Relaxed surfaces of ScFe3Si2 (P6/mmm)

Miller indices refer to the conventional cell with roughly a = 5.0 Å, c = 3.7 Å. A slab's termination, or an adsorbate's site, needn't be the most stable one. Unless it was free, the lattice is the bulk crystal's, which may come from another functional.

A (0001) slab with Sc3 beyond the crystal's formula (Fe9Sc6Si6, net moment 6 μB), relaxed in r2SCAN:
21
Lattice="4.954 0 0 -2.477 4.2903 0 0 0 26.2703" pbc="T T F"
Sc 0 2.86 6.943
Si 2.477 1.43 7.302
Sc 0 0 8.109
Fe -1.221 2.155 9.324
Fe 1.221 2.155 9.324
Fe 0 4.27 9.324
Si 2.477 1.43 11.229
Si 0 2.86 11.232
Sc 0 0 11.383
Fe 2.477 0 13.135
Fe -1.238 2.145 13.135
Fe 1.238 2.145 13.135
Sc 0 0 14.887
Si 2.477 1.43 15.039
Si 0 2.86 15.042
Fe 2.477 0.021 16.947
Fe 1.256 2.135 16.947
Fe 3.698 2.135 16.947
Sc 0 0 18.161
Si 0 2.86 18.969
Sc 2.477 1.43 19.328

A (0001) slab with Sc4Si2 beyond the crystal's formula (Fe18Sc10Si14, net moment 9.9 μB), relaxed in r2SCAN:
42
Lattice="4.954 0 0 0 8.5806 0 0 0 26.2703" pbc="T T F"
Sc 0 2.873 6.932
Si 2.477 1.489 7.295
Si 0 5.661 7.379
Si 2.477 7.171 7.429
Sc 0 8.529 7.887
Sc 2.477 4.348 8.063
Fe 2.477 0.01 9.34
Fe 1.215 2.14 9.297
Fe 3.739 2.14 9.297
Fe 0 4.27 9.333
Fe 1.227 6.456 9.361
Fe 3.727 6.456 9.361
Si 2.477 1.434 11.222
Si 0 2.847 11.22
Si 2.477 7.158 11.249
Si 0 5.72 11.252
Sc 0 8.58 11.322
Sc 2.477 4.294 11.353
Fe 2.477 0 13.135
Fe 1.24 2.143 13.122
Fe 3.714 2.143 13.122
Fe 0 4.29 13.135
Fe 1.24 6.437 13.148
Fe 3.714 6.437 13.148
Sc 0 0.001 14.949
Sc 2.477 4.287 14.917
Si 2.477 1.423 15.021
Si 0 2.861 15.019
Si 0 5.733 15.05
Si 2.477 7.147 15.049
Fe 1.227 2.124 16.909
Fe 3.727 2.124 16.909
Fe 0 4.311 16.937
Fe 2.477 8.57 16.93
Fe 1.215 6.441 16.973
Fe 3.739 6.441 16.973
Sc 2.477 4.232 18.207
Sc 0 0.051 18.383
Si 2.477 1.41 18.841
Si 0 2.919 18.891
Si 2.477 7.092 18.975
Sc 0 5.708 19.338
